Relaxed structures from a DFT study of an ordered monolayer of the phosphonic acid C10H6F17O3P (R-PO(OH)2 → RPO3H* + ½ H2, R = 1H,1H,2H,2H-perfluorodecyl) on bare Mo(110)

They can include metastable forms, forms that only their symmetry keeps from distorting, and reference structures, such as a clean host or a free molecule. Many lattices were held, and may come from another functional. Learned potentials proposed many of the starting structures, and made any amorphous part.

A slab (10 C, 17 F, 5 H, 16 Mo, 3 O and 1 P atoms), relaxed in rev-vdW-DF2 with the first 8 atoms held:
52
Lattice="5.4456 0 0 -1.8152 5.1342 0 0 0 42" pbc="T T F"
Mo 0.908 1.284 1
Mo 3.63 1.284 1
Mo 0 3.851 1
Mo 2.723 3.851 1
Mo 0 0 3.223
Mo 2.723 0 3.223
Mo -0.908 2.567 3.223
Mo 1.815 2.567 3.223
Mo 0.001 3.852 5.44
Mo 0.91 1.284 5.458
Mo 3.629 1.281 5.457
Mo 2.722 3.852 5.464
Mo -0.861 2.583 7.573
Mo 0.856 5.127 7.594
Mo 1.817 2.558 7.655
Mo -1.808 5.132 7.653
O 4.031 0.045 9.445
O 3.229 2.487 9.461
H 0.397 2.078 10.068
P 3.865 1.341 10.287
O -0.178 1.817 10.863
H 2.053 0.326 11.364
C 2.881 0.954 11.738
H 2.438 1.883 12.129
H 2.514 4.571 12.392
C 3.69 0.226 12.822
F 0.277 3.639 13.212
H 4.345 0.931 13.355
C 0.938 4.697 13.818
F 1.78 0.448 14.234
F 2.631 3.26 14.629
C 1.689 4.158 15.076
F 4.158 0.082 15.644
F 0.183 2.394 15.607
C 0.805 3.469 16.173
F -0.144 4.363 16.578
F 2.551 2.088 17.031
C 1.601 2.982 17.441
F 0.098 1.212 17.995
F 2.221 4.058 18.002
C 0.709 2.3 18.543
F -0.246 3.192 18.939
F 2.472 0.95 19.426
C 1.505 1.834 19.817
F 0.046 0.026 20.385
F 2.105 2.919 20.386
C 0.625 1.141 20.913
F -0.357 2 21.318
F 0.586 4.97 21.884
C 1.407 0.696 22.195
F 1.932 1.76 22.84
F 0.538 0.071 23.021

A slab (10 C, 17 F, 5 H, 16 Mo, 3 O and 1 P atoms), relaxed in rev-vdW-DF2 with the first 8 atoms held:
52
Lattice="-5.4456 0 0 -0.9076 -5.1342 0 0 0 42" pbc="T T F"
Mo -5.446 -3.851 1
Mo -2.723 -3.851 1
Mo -3.63 -1.284 1
Mo -0.908 -1.284 1
Mo -4.538 -2.567 3.223
Mo -1.815 -2.567 3.223
Mo -2.723 0 3.223
Mo 0 0 3.223
Mo -2.733 -3.858 5.455
Mo -5.438 -3.84 5.452
Mo -3.629 -1.287 5.467
Mo -0.908 -1.287 5.453
Mo -0.915 -5.097 7.578
Mo -4.542 -2.56 7.638
Mo -1.813 -2.596 7.613
Mo -2.72 -0.009 7.634
O -2.164 -1.513 9.54
O -5.064 -1.121 9.454
H -2.298 -4.113 10.103
P -0.906 -1.052 10.318
O -2.062 -4.715 10.876
H -5.684 -3 11.423
C -0.624 -2.034 11.791
H -4.178 -1.004 12.225
H -1.587 -2.231 12.285
C -5.076 -1.367 12.754
F -3.814 -3.334 13.212
H -0.097 -0.507 13.257
C -4.623 -2.371 13.8
F -5.708 -3.04 14.327
F -2.687 -1.172 14.431
C -3.829 -1.714 14.974
F -4.594 -0.692 15.467
F -2.673 -3.679 15.663
C -3.435 -2.66 16.162
F -4.581 -3.183 16.686
F -1.487 -1.447 16.809
C -2.642 -1.957 17.325
F -3.403 -0.929 17.803
F -1.501 -3.926 18.058
C -2.281 -2.908 18.528
F -3.436 -3.432 19.028
F -0.365 -1.658 19.216
C -1.519 -2.199 19.706
F -2.304 -1.193 20.193
F -5.763 -4.13 20.454
C -1.146 -3.143 20.901
F -2.281 -3.712 21.403
F -4.733 -1.827 21.693
C -5.87 -2.435 22.097
F -1.229 -1.519 22.677
F -5.554 -3.377 23.014

A slab (10 C, 17 F, 5 H, 16 Mo, 3 O and 1 P atoms), relaxed in rev-vdW-DF2 with the first 8 atoms held:
52
Lattice="-5.4456 0 0 -0.9076 -5.1342 0 0 0 42" pbc="T T F"
Mo -5.446 -3.851 1
Mo -2.723 -3.851 1
Mo -3.63 -1.284 1
Mo -0.908 -1.284 1
Mo -4.538 -2.567 3.223
Mo -1.815 -2.567 3.223
Mo -2.723 0 3.223
Mo 0 0 3.223
Mo -2.737 -3.853 5.441
Mo -5.473 -3.833 5.466
Mo -3.616 -1.295 5.461
Mo -0.895 -1.298 5.473
Mo -3.616 -5.084 7.539
Mo -0.959 -5.117 7.608
Mo -4.438 -2.542 7.621
Mo -1.832 -2.586 7.732
O -4.848 -1.203 9.415
O -1.635 -2.424 9.883
H -2.059 -4.559 10.443
P -0.517 -1.539 10.452
O -1.053 -0.178 11.085
H -4.715 -3.283 11.357
C -5.237 -2.429 11.829
H -3.442 -1.203 12.155
H -0.628 -2.84 12.416
C -4.289 -1.623 12.724
F -2.904 -3.495 13.22
H -4.824 -0.794 13.211
C -3.737 -2.547 13.798
F -1.797 -1.307 14.337
F -4.769 -3.244 14.391
C -2.931 -1.822 14.921
F -3.689 -0.78 15.376
F -1.784 -3.765 15.679
C -2.524 -2.716 16.148
F -3.664 -3.2 16.717
F -0.551 -1.5 16.718
C -1.706 -1.975 17.267
F -2.448 -0.919 17.714
F -6.028 -3.93 18.061
C -1.344 -2.885 18.502
F -2.499 -3.375 19.033
F -4.85 -1.637 19.13
C -0.561 -2.146 19.647
F -1.328 -1.114 20.108
F -4.819 -4.065 20.449
C -5.637 -3.057 20.87
F -1.329 -3.6 21.393
F -3.764 -1.733 21.615
C -4.903 -2.32 22.042
F -0.253 -1.383 22.599
F -4.589 -3.239 22.984

A slab (10 C, 17 F, 5 H, 20 Mo, 3 O and 1 P atoms), relaxed in rev-vdW-DF2 with the first 10 atoms held:
56
Lattice="-6.3532 2.5671 0 -0.9076 -5.1342 0 0 0 42" pbc="T T F"
Mo -2.723 -3.851 1
Mo -6.353 -1.284 1
Mo -3.63 -1.284 1
Mo -0.908 -1.284 1
Mo -4.538 1.284 1
Mo -4.538 -2.567 3.223
Mo -1.815 -2.567 3.223
Mo -5.446 0 3.223
Mo -2.723 0 3.223
Mo 0 0 3.223
Mo -0.923 -1.295 5.449
Mo -4.521 1.294 5.449
Mo -2.734 -3.841 5.455
Mo -6.351 -1.285 5.458
Mo -3.622 -1.294 5.451
Mo -0.942 -5.112 7.519
Mo -5.404 -0.028 7.524
Mo -2.727 0.004 7.609
Mo -4.493 -2.631 7.711
Mo -1.863 -2.496 7.701
O -6.742 -0.046 9.402
O -5.942 -2.494 9.452
P -6.464 -1.295 10.28
H -1.199 0.482 10.469
H -4.514 -0.24 10.92
O -1.402 -4.308 11.082
C -5.291 -0.753 11.519
H -4.306 -2.692 11.8
H -5.802 0.014 12.125
F -2.486 -0.928 12.167
C -4.662 -1.839 12.401
C -3.458 -1.234 13.103
H -5.376 -2.213 13.152
F -2.377 -3.289 13.573
F -3.813 -0.043 13.714
F -0.665 -1.093 14.077
C -2.809 -2.146 14.189
C -1.608 -1.513 14.979
F -3.791 -2.476 15.085
F -6.669 -0.927 15.271
F -2.076 -0.432 15.665
C -0.899 -2.485 15.992
F -5.167 1.224 16.018
F -1.84 -3.018 16.82
C -6.133 0.765 16.866
F -4.998 -1.3 17.301
F -0.319 -0.745 17.54
C -5.471 -0.184 17.932
F -3.325 0.89 17.857
C -4.285 0.462 18.727
F -6.429 -0.555 18.83
F -2.995 -1.535 19.111
F -4.755 1.533 19.432
C -3.576 -0.493 19.747
F -2.613 0.213 20.382
F -4.446 -0.965 20.663

A slab (10 C, 17 F, 5 H, 20 Mo, 3 O and 1 P atoms), relaxed in rev-vdW-DF2 with the first 10 atoms held:
56
Lattice="-6.3532 2.5671 0 -0.9076 -5.1342 0 0 0 42" pbc="T T F"
Mo -2.723 -3.851 1
Mo -6.353 -1.284 1
Mo -3.63 -1.284 1
Mo -0.908 -1.284 1
Mo -4.538 1.284 1
Mo -4.538 -2.567 3.223
Mo -1.815 -2.567 3.223
Mo -5.446 0 3.223
Mo -2.723 0 3.223
Mo 0 0 3.223
Mo -2.713 -3.861 5.448
Mo -0.898 -1.299 5.439
Mo -6.346 -1.291 5.461
Mo -3.642 -1.269 5.455
Mo -4.551 1.302 5.451
Mo -1.829 -2.553 7.549
Mo -4.493 -2.6 7.604
Mo -2.701 -0.012 7.56
Mo -0.924 -5.104 7.698
Mo -5.461 0.027 7.655
O -7.091 -2.272 9.837
O -5.533 -0.134 9.809
O -4.597 -2.509 10.02
H -3.716 -2.045 10.022
P -5.87 -1.522 10.35
C -6.038 -1.377 12.14
H -4.388 0.083 12.215
H -0.626 -3.383 12.264
F -3.105 -2.166 12.485
H -6.221 -2.377 12.563
C -4.906 -0.633 12.877
C -3.873 -1.568 13.473
H -5.336 -0.056 13.708
F -2.046 -0.069 13.74
F -4.492 -2.594 14.166
C -2.894 -0.863 14.47
F -1.491 -2.797 14.604
F -3.634 -0.065 15.299
F -6.257 1.766 15.26
C -2.052 -1.816 15.384
C -0.885 -1.102 16.166
F -2.898 -2.396 16.277
F -1.353 0.057 16.711
F -6.21 -0.59 16.768
F -4.498 1.729 17.192
C -6.621 0.595 17.32
C -5.413 1.255 18.084
F -1.237 -2.222 18.242
F -4.061 -0.701 18.323
F -5.904 2.303 18.81
C -4.671 0.275 19.058
F -3.533 -3.6 19.186
F -5.578 -0.302 19.897
C -3.564 0.931 19.949
F -2.971 -0.049 20.668
F -4.999 -3.298 20.799

A slab (10 C, 17 F, 5 H, 20 Mo, 3 O and 1 P atoms), relaxed in rev-vdW-DF2 with the first 10 atoms held:
56
Lattice="-6.3532 2.5671 0 -0.9076 -5.1342 0 0 0 42" pbc="T T F"
Mo -2.723 -3.851 1
Mo -6.353 -1.284 1
Mo -3.63 -1.284 1
Mo -0.908 -1.284 1
Mo -4.538 1.284 1
Mo -4.538 -2.567 3.223
Mo -1.815 -2.567 3.223
Mo -5.446 0 3.223
Mo -2.723 0 3.223
Mo 0 0 3.223
Mo -2.738 -3.865 5.445
Mo -6.338 -1.274 5.45
Mo -3.644 -1.273 5.456
Mo -0.905 -1.283 5.457
Mo -4.529 1.275 5.459
Mo -1.842 -2.544 7.506
Mo -6.314 2.537 7.536
Mo -4.549 -2.561 7.606
Mo -5.401 -0.06 7.713
Mo -2.76 0.067 7.694
O -0.561 -2.513 9.453
O -1.306 -0.047 9.453
P -1.11 -1.338 10.291
H -2.99 -2.728 10.513
H -3.38 -1.035 10.842
C -2.658 -1.836 11.076
H -5.626 1.941 11.249
O -6.492 1.559 11.515
F -5.004 -1.798 12.475
F -3.322 1.259 12.475
C -2.631 -2.114 12.584
H -1.898 -2.893 12.852
C -4.006 -2.609 13
H -2.384 -1.205 13.153
F -5.246 1.066 14.318
C -4.231 -2.674 14.542
F -6.485 -1.901 14.68
F -3.397 -3.64 15.043
C -5.702 -2.977 15.001
F -3.858 -1.465 15.065
F -0.82 -1.5 16.17
C -4.953 1.879 16.541
F -4.379 0.674 16.824
F -1.493 -4.568 16.957
C -6.453 1.86 17.021
F -5.201 -2.281 17.231
F -2.572 -1.901 18.179
C -0.301 -1.237 18.486
F -6.267 0.023 18.537
C -1.778 -1.159 19.006
F -2.21 0.136 18.988
F -5.858 2.062 19.32
C -1.996 -1.691 20.462
F -1.616 -2.982 20.577
F -3.315 -1.602 20.749
F -1.306 -0.948 21.354

A slab (10 C, 17 F, 5 H, 24 Mo, 3 O and 1 P atoms), relaxed in rev-vdW-DF2 with the first 12 atoms held:
60
Lattice="0 7.7012 0 -5.4456 0 0 0 0 42" pbc="T T F"
Mo -4.538 1.284 1
Mo -1.815 1.284 1
Mo -2.723 3.851 1
Mo 0 3.851 1
Mo -3.63 6.418 1
Mo -0.908 6.418 1
Mo -2.723 0 3.223
Mo 0 0 3.223
Mo -3.63 2.567 3.223
Mo -0.908 2.567 3.223
Mo -4.538 5.134 3.223
Mo -1.815 5.134 3.223
Mo -2.7 3.851 5.442
Mo -0.931 6.418 5.438
Mo -4.541 1.283 5.477
Mo -1.816 1.286 5.48
Mo -5.443 3.845 5.469
Mo -3.633 6.424 5.466
Mo -4.537 5.135 7.533
Mo -3.544 2.597 7.598
Mo -1.816 5.13 7.601
Mo -0.087 7.678 7.587
Mo -0.936 2.63 7.707
Mo -2.694 7.643 7.688
O -4.105 0.077 9.428
O -5.001 2.484 9.462
P -4.504 1.287 10.307
H -2.716 2.418 10.663
H -1.223 0.694 10.808
O -3.295 1.814 11.199
H -5.162 6.314 11.232
C -0.318 0.71 11.439
F -2.28 6.241 11.478
C -0.083 7.004 12.011
H -0.467 1.46 12.23
F -0.776 4.181 12.475
C -1.406 6.464 12.527
H -4.797 7.022 12.833
F -3.467 4.303 12.974
C -1.273 5.135 13.331
F -2.009 7.396 13.349
C -2.588 4.585 13.982
F -1.859 2.315 14.097
F -0.364 5.352 14.332
F -4.569 2.387 14.487
F -3.111 5.56 14.779
C -2.404 3.299 14.869
C -3.728 2.745 15.506
F -3 0.482 15.711
F -1.548 3.605 15.886
F -0.287 0.624 16.112
F -4.298 3.737 16.242
C -3.537 1.497 16.445
C -4.852 0.966 17.1
F -4.198 6.357 17.312
F -2.682 1.83 17.454
F -5.394 1.945 17.877
C -4.682 7.405 18.012
F -0.457 7.074 18.494
F -3.859 7.66 19.05

A slab (10 C, 17 F, 5 H, 24 Mo, 3 O and 1 P atoms), relaxed in rev-vdW-DF2 with the first 12 atoms held:
60
Lattice="5.4456 0 0 -2.7228 7.7012 0 0 0 42" pbc="T T F"
Mo 0.908 1.284 1
Mo 3.63 1.284 1
Mo 0 3.851 1
Mo 2.723 3.851 1
Mo -0.908 6.418 1
Mo 1.815 6.418 1
Mo 0 0 3.223
Mo 2.723 0 3.223
Mo -0.908 2.567 3.223
Mo 1.815 2.567 3.223
Mo -1.815 5.134 3.223
Mo 0.908 5.134 3.223
Mo 0.936 1.286 5.445
Mo -0.029 3.851 5.449
Mo 3.637 1.275 5.457
Mo 2.714 3.86 5.46
Mo -0.906 6.417 5.476
Mo 1.814 6.416 5.478
Mo 0.07 0.015 7.579
Mo 1.83 2.532 7.558
Mo 4.521 2.599 7.561
Mo 0.826 5.12 7.604
Mo 2.724 0.053 7.694
Mo 3.636 5.073 7.695
O 2.186 5.164 9.472
O 1.475 7.66 9.487
P 1.982 6.456 10.306
H -1.155 6.455 10.491
H 1.035 1.21 10.554
C -1.934 6.834 11.169
O 0.887 6.141 11.426
C 1.127 0.594 11.469
H 0.775 5.181 11.589
H 2.182 0.634 11.785
F 1.247 3.322 12.01
F 4.457 1.525 12.116
H -1.91 6.216 12.083
C 0.289 1.218 12.561
C 0.925 2.533 13.104
F -0.869 4.083 13.295
F 0.14 0.364 13.635
F 2.088 2.215 13.741
C 0.037 3.395 14.066
F 1.8 5.008 14.102
F -0.425 6.388 14.541
F -0.642 2.58 14.916
C 0.866 4.428 14.919
C -0.009 5.571 15.552
F 1.507 3.747 15.908
F 1.887 6.919 16.039
F 2.255 0.761 16.139
F -1.099 4.997 16.143
C 0.744 6.444 16.618
C -0.076 7.66 17.17
F 4.498 1.437 17.607
F 1.077 5.654 17.679
F -1.184 7.183 17.81
C 3.414 0.874 18.184
F 2.574 1.859 18.575
F 3.805 0.177 19.271

A slab (10 C, 17 F, 5 H, 24 Mo, 3 O and 1 P atoms), relaxed in rev-vdW-DF2 with the first 12 atoms held:
60
Lattice="5.4456 0 0 -2.7228 7.7012 0 0 0 42" pbc="T T F"
Mo 0.908 1.284 1
Mo 3.63 1.284 1
Mo 0 3.851 1
Mo 2.723 3.851 1
Mo -0.908 6.418 1
Mo 1.815 6.418 1
Mo 0 0 3.223
Mo 2.723 0 3.223
Mo -0.908 2.567 3.223
Mo 1.815 2.567 3.223
Mo -1.815 5.134 3.223
Mo 0.908 5.134 3.223
Mo -0.018 3.843 5.436
Mo 0.904 1.292 5.466
Mo 3.644 1.284 5.461
Mo 2.702 3.86 5.479
Mo -0.898 6.414 5.461
Mo 1.823 6.415 5.468
Mo 2.795 0.034 7.548
Mo 1.807 2.563 7.584
Mo 4.53 2.556 7.6
Mo -1.721 5.15 7.614
Mo 5.409 0.013 7.663
Mo 0.838 5.134 7.713
O -2.162 6.473 9.431
O 1.159 5.07 9.828
P 2.231 5.952 10.461
H 3.557 0.132 10.605
H 0.315 1.144 11.172
C 1.479 7.323 11.345
H 3.399 4.32 11.362
O 3.012 5.187 11.615
C 5.204 0.605 11.961
F 3.5 2.274 12.044
H 0.83 6.872 12.113
F 0.277 3.563 12.41
H 0.485 0.088 12.608
C 4.462 1.615 12.812
C -0.066 2.719 13.436
F 3.775 0.976 13.82
F 1.075 2.132 13.911
F 0.681 5.447 14.127
F 3.529 4.008 14.185
C -0.707 3.531 14.613
C 0.14 4.74 15.163
F -1.483 6.485 15.184
F -0.908 2.675 15.656
F 1.154 4.24 15.926
C -0.716 5.733 16.032
F 1.197 7.163 16.185
F 1.825 1.09 16.417
F -1.536 5.013 16.849
C 0.144 6.704 16.922
C 2.056 0.234 17.452
F -1.863 7.492 17.944
F 0.627 6.002 17.988
F 3.985 1.447 18.209
C 2.748 1.058 18.587
F 2.001 2.16 18.827
F 2.838 0.341 19.726

A slab (10 C, 17 F, 5 H, 24 Mo, 3 O and 1 P atoms), relaxed in rev-vdW-DF2 with the first 12 atoms held:
60
Lattice="5.4456 0 0 -2.7228 7.7012 0 0 0 42" pbc="T T F"
Mo 0.908 1.284 1
Mo 3.63 1.284 1
Mo 0 3.851 1
Mo 2.723 3.851 1
Mo -0.908 6.418 1
Mo 1.815 6.418 1
Mo 0 0 3.223
Mo 2.723 0 3.223
Mo -0.908 2.567 3.223
Mo 1.815 2.567 3.223
Mo -1.815 5.134 3.223
Mo 0.908 5.134 3.223
Mo 0.934 1.294 5.445
Mo 2.727 3.837 5.449
Mo 3.641 1.268 5.471
Mo -0.032 3.857 5.46
Mo -0.919 6.427 5.472
Mo 1.84 6.418 5.463
Mo 0.867 5.09 7.479
Mo 1.839 2.54 7.598
Mo 4.507 2.616 7.588
Mo -2.654 7.684 7.611
Mo 2.686 0.046 7.672
Mo -1.796 5.09 7.784
O 1.38 7.235 9.351
H 0.761 4.263 9.806
O 3.269 5.595 9.849
P 1.909 6.112 10.32
O 0.829 4.973 10.527
H -0.238 1.092 11.196
C 1.939 6.805 11.975
C -0.133 0.49 12.114
H 0.941 0.412 12.344
H 0.872 6.849 12.255
F 0.224 3.254 12.57
H 2.409 6.066 12.64
F 3.326 1.576 12.828
C 4.611 1.238 13.233
C -0.126 2.545 13.686
F 3.592 4.184 13.822
F 4.478 0.433 14.345
F 1.019 2.192 14.348
C -0.981 3.481 14.612
F 0.826 5.046 14.619
F -1.266 6.542 15.031
C -0.122 4.501 15.443
F 3.747 2.722 15.487
C -0.972 5.68 16.051
F 0.503 3.82 16.443
F 3.309 5.173 16.553
F 0.942 6.926 16.702
F 1.235 0.794 16.752
C -0.25 6.476 17.195
C -1.052 7.696 17.767
F 3.483 1.545 18.106
F -0.01 5.628 18.237
F -2.133 7.218 18.451
C 2.481 0.908 18.75
F 1.637 1.835 19.256
F 2.999 0.189 19.768
